Relaxed surfaces of ScIr4In4 (R-3m)

Miller indices refer to the conventional cell with roughly a = 4.5 Å, c = 54.9 Å. A slab's termination, or an adsorbate's site, needn't be the most stable one. Unless it was free, the lattice is the bulk crystal's, which may come from another functional.

A (0001) slab (8 In, 8 Ir and 2 Sc atoms), relaxed in RPBE with the first 11 atoms held:
18
Lattice="4.6004 0 0 -2.3002 3.9841 0 0 0 31.8748" pbc="T T F"
Sc 2.3 1.328 11.255
Ir 0 2.656 12.219
In 0 0 13.091
Ir 2.3 1.328 14.078
In 0 2.656 15.065
Ir 0 0 15.937
Sc 2.3 1.328 16.901
Ir 0 2.656 17.852
In 0 0 18.829
Ir 2.3 1.328 19.648
In 0 2.656 20.706
In 0 0 7.404
Ir 2.3 1.328 8.52
In 0 2.656 9.315
Ir 0 0 10.344
In 2.3 1.328 22.465
Ir 0 2.656 23.423
In 0 0 24.23

A (0001) slab with H added as an adsorbate (1 H, 24 In, 24 Ir and 6 Sc atoms), relaxed in RPBE with the first 42 atoms held:
55
Lattice="0 7.9681 0 -6.9006 3.9841 0 0 0 31.8748" pbc="T T F"
In 0 0 6.395
In -2.3 3.984 6.395
In -4.6 7.968 6.395
Ir -4.6 2.656 7.202
Ir 0 2.656 7.202
Ir -2.3 6.64 7.202
In -2.3 1.328 8.16
In -4.6 5.312 8.16
In 0 5.312 8.16
In -4.6 2.656 9.919
In 0 2.656 9.919
In -2.3 6.64 9.919
Ir -2.3 1.328 10.977
Ir -4.6 5.312 10.977
Ir 0 5.312 10.977
In 0 0 11.795
In -2.3 3.984 11.795
In -4.6 7.968 11.795
Ir -4.6 2.656 12.773
Ir 0 2.656 12.773
Ir -2.3 6.64 12.773
Sc -2.3 1.328 13.724
Sc -4.6 5.312 13.724
Sc 0 5.312 13.724
Ir 0 0 14.688
Ir -2.3 3.984 14.688
Ir -4.6 7.968 14.688
In -4.6 2.656 15.56
In 0 2.656 15.56
In -2.3 6.64 15.56
Ir -2.3 1.328 16.547
Ir -4.6 5.312 16.547
Ir 0 5.312 16.547
In 0 0 17.534
In -2.3 3.984 17.534
In -4.6 7.968 17.534
Ir -4.6 2.656 18.406
Ir 0 2.656 18.406
Ir -2.3 6.64 18.406
Sc -2.3 1.328 19.37
Sc -4.6 5.312 19.37
Sc 0 5.312 19.37
Ir -2.318 3.994 20.288
Ir -4.597 7.966 20.287
Ir -6.897 11.949 20.286
In -4.589 2.665 21.3
In -6.865 6.62 21.309
In -2.302 6.627 21.298
Ir -2.269 1.319 22.12
Ir -6.877 9.274 22.12
Ir -4.537 5.279 22.256
In -2.237 3.948 23.216
In -0.072 7.885 23.205
In -4.565 8.071 23.205
H -5.172 5.631 23.73

A (0001) slab with H added as an adsorbate (1 H, 24 In, 24 Ir and 6 Sc atoms), relaxed in RPBE with the first 45 atoms held:
55
Lattice="0 7.9681 0 -6.9006 3.9841 0 0 0 31.8748" pbc="T T F"
In 0 0 6.154
In -2.3 3.984 6.154
In -4.6 7.968 6.154
Ir -2.3 1.328 7.27
Ir -4.6 5.312 7.27
Ir 0 5.312 7.27
In -4.6 2.656 8.065
In 0 2.656 8.065
In -2.3 6.64 8.065
Ir 0 0 9.094
Ir -2.3 3.984 9.094
Ir -4.6 7.968 9.094
Sc -2.3 1.328 10.005
Sc -4.6 5.312 10.005
Sc 0 5.312 10.005
Ir -4.6 2.656 10.969
Ir 0 2.656 10.969
Ir -2.3 6.64 10.969
In 0 0 11.841
In -2.3 3.984 11.841
In -4.6 7.968 11.841
Ir -2.3 1.328 12.828
Ir -4.6 5.312 12.828
Ir 0 5.312 12.828
In -4.6 2.656 13.815
In 0 2.656 13.815
In -2.3 6.64 13.815
Ir 0 0 14.687
Ir -2.3 3.984 14.687
Ir -4.6 7.968 14.687
Sc -2.3 1.328 15.651
Sc -4.6 5.312 15.651
Sc 0 5.312 15.651
Ir -4.6 2.656 16.602
Ir 0 2.656 16.602
Ir -2.3 6.64 16.602
In 0 0 17.579
In -2.3 3.984 17.579
In -4.6 7.968 17.579
Ir -2.3 1.328 18.398
Ir -4.6 5.312 18.398
Ir 0 5.312 18.398
In -4.6 2.656 19.456
In 0 2.656 19.456
In -2.3 6.64 19.456
In -2.328 1.344 21.224
In -4.6 5.28 21.224
In -6.872 9.312 21.224
Ir 0 2.656 22.155
Ir -2.3 6.64 22.155
Ir -4.6 2.656 22.348
In -0.036 0.021 23.014
In -2.265 4.005 23.014
In -4.6 7.927 23.014
H -4.6 2.656 23.977

A (0001) slab with CH3 added as an adsorbate (1 C, 3 H, 24 In, 24 Ir and 6 Sc atoms), relaxed in RPBE with the first 45 atoms held:
58
Lattice="0 7.9681 0 -6.9006 3.9841 0 0 0 31.8748" pbc="T T F"
In 0 0 6.154
In -2.3 3.984 6.154
In -4.6 7.968 6.154
Ir -2.3 1.328 7.27
Ir -4.6 5.312 7.27
Ir 0 5.312 7.27
In -4.6 2.656 8.065
In 0 2.656 8.065
In -2.3 6.64 8.065
Ir 0 0 9.094
Ir -2.3 3.984 9.094
Ir -4.6 7.968 9.094
Sc -2.3 1.328 10.005
Sc -4.6 5.312 10.005
Sc 0 5.312 10.005
Ir -4.6 2.656 10.969
Ir 0 2.656 10.969
Ir -2.3 6.64 10.969
In 0 0 11.841
In -2.3 3.984 11.841
In -4.6 7.968 11.841
Ir -2.3 1.328 12.828
Ir -4.6 5.312 12.828
Ir 0 5.312 12.828
In -4.6 2.656 13.815
In 0 2.656 13.815
In -2.3 6.64 13.815
Ir 0 0 14.687
Ir -2.3 3.984 14.687
Ir -4.6 7.968 14.687
Sc -2.3 1.328 15.651
Sc -4.6 5.312 15.651
Sc 0 5.312 15.651
Ir -4.6 2.656 16.602
Ir 0 2.656 16.602
Ir -2.3 6.64 16.602
In 0 0 17.579
In -2.3 3.984 17.579
In -4.6 7.968 17.579
Ir -2.3 1.328 18.398
Ir -4.6 5.312 18.398
Ir 0 5.312 18.398
In -4.6 2.656 19.456
In 0 2.656 19.456
In -2.3 6.64 19.456
In -2.225 1.371 21.221
In 0 5.225 21.221
In -4.676 5.355 21.221
Ir -4.6 2.656 22.136
Ir -2.3 6.64 22.136
Ir 0 2.656 22.502
In -2.392 4.037 22.958
In 0 7.863 22.958
In -4.509 8.021 22.958
C 0 2.656 24.675
H -0.887 2.148 25.082
H -6.017 6.125 25.082
H -6.897 7.662 25.082

A (0001) slab with CH3 added as an adsorbate (1 C, 3 H, 24 In, 24 Ir and 6 Sc atoms), relaxed in RPBE with the first 45 atoms held:
58
Lattice="0 7.9681 0 -6.9006 3.9841 0 0 0 31.8748" pbc="T T F"
In 0 0 6.154
In -2.3 3.984 6.154
In -4.6 7.968 6.154
Ir -2.3 1.328 7.27
Ir -4.6 5.312 7.27
Ir 0 5.312 7.27
In -4.6 2.656 8.065
In 0 2.656 8.065
In -2.3 6.64 8.065
Ir 0 0 9.094
Ir -2.3 3.984 9.094
Ir -4.6 7.968 9.094
Sc -2.3 1.328 10.005
Sc -4.6 5.312 10.005
Sc 0 5.312 10.005
Ir -4.6 2.656 10.969
Ir 0 2.656 10.969
Ir -2.3 6.64 10.969
In 0 0 11.841
In -2.3 3.984 11.841
In -4.6 7.968 11.841
Ir -2.3 1.328 12.828
Ir -4.6 5.312 12.828
Ir 0 5.312 12.828
In -4.6 2.656 13.815
In 0 2.656 13.815
In -2.3 6.64 13.815
Ir 0 0 14.687
Ir -2.3 3.984 14.687
Ir -4.6 7.968 14.687
Sc -2.3 1.328 15.651
Sc -4.6 5.312 15.651
Sc 0 5.312 15.651
Ir -4.6 2.656 16.602
Ir 0 2.656 16.602
Ir -2.3 6.64 16.602
In 0 0 17.579
In -2.3 3.984 17.579
In -4.6 7.968 17.579
Ir -2.3 1.328 18.398
Ir -4.6 5.312 18.398
Ir 0 5.312 18.398
In -4.6 2.656 19.456
In 0 2.656 19.456
In -2.3 6.64 19.456
In -2.246 1.297 21.239
In -4.654 5.281 21.239
In 0 5.374 21.239
Ir -4.584 2.646 22.153
Ir 0 2.675 22.153
Ir -2.316 6.631 22.154
In -2.3 3.985 22.982
In -4.6 7.968 22.982
In -0.001 7.967 23.28
C -6.885 3.993 25.507
H -0.88 0.53 25.867
H -5.983 4.514 25.852
H -6.882 10.925 25.867

A (0001) slab with CH3 added as an adsorbate (1 C, 3 H, 24 In, 24 Ir and 6 Sc atoms), relaxed in RPBE with the first 42 atoms held:
58
Lattice="0 7.9681 0 -6.9006 3.9841 0 0 0 31.8748" pbc="T T F"
In 0 0 6.395
In -2.3 3.984 6.395
In -4.6 7.968 6.395
Ir -4.6 2.656 7.202
Ir 0 2.656 7.202
Ir -2.3 6.64 7.202
In -2.3 1.328 8.16
In -4.6 5.312 8.16
In 0 5.312 8.16
In -4.6 2.656 9.919
In 0 2.656 9.919
In -2.3 6.64 9.919
Ir -2.3 1.328 10.977
Ir -4.6 5.312 10.977
Ir 0 5.312 10.977
In 0 0 11.795
In -2.3 3.984 11.795
In -4.6 7.968 11.795
Ir -4.6 2.656 12.773
Ir 0 2.656 12.773
Ir -2.3 6.64 12.773
Sc -2.3 1.328 13.724
Sc -4.6 5.312 13.724
Sc 0 5.312 13.724
Ir 0 0 14.688
Ir -2.3 3.984 14.688
Ir -4.6 7.968 14.688
In -4.6 2.656 15.56
In 0 2.656 15.56
In -2.3 6.64 15.56
Ir -2.3 1.328 16.547
Ir -4.6 5.312 16.547
Ir 0 5.312 16.547
In 0 0 17.534
In -2.3 3.984 17.534
In -4.6 7.968 17.534
Ir -4.6 2.656 18.406
Ir 0 2.656 18.406
Ir -2.3 6.64 18.406
Sc -2.3 1.328 19.37
Sc -4.6 5.312 19.37
Sc 0 5.312 19.37
Ir -2.3 3.984 20.276
Ir -4.6 7.968 20.276
Ir 0 0 20.379
In -4.599 2.655 21.318
In 0 2.658 21.318
In -2.302 6.639 21.318
Ir -2.309 1.333 22.042
Ir -4.591 5.317 22.042
Ir 0 5.302 22.042
In -2.3 3.984 23.192
In -4.6 7.968 23.192
In 0 0 23.28
C 0 0 25.487
H -6.88 5.023 25.836
H -0.91 7.467 25.836
H -6.011 11.415 25.836
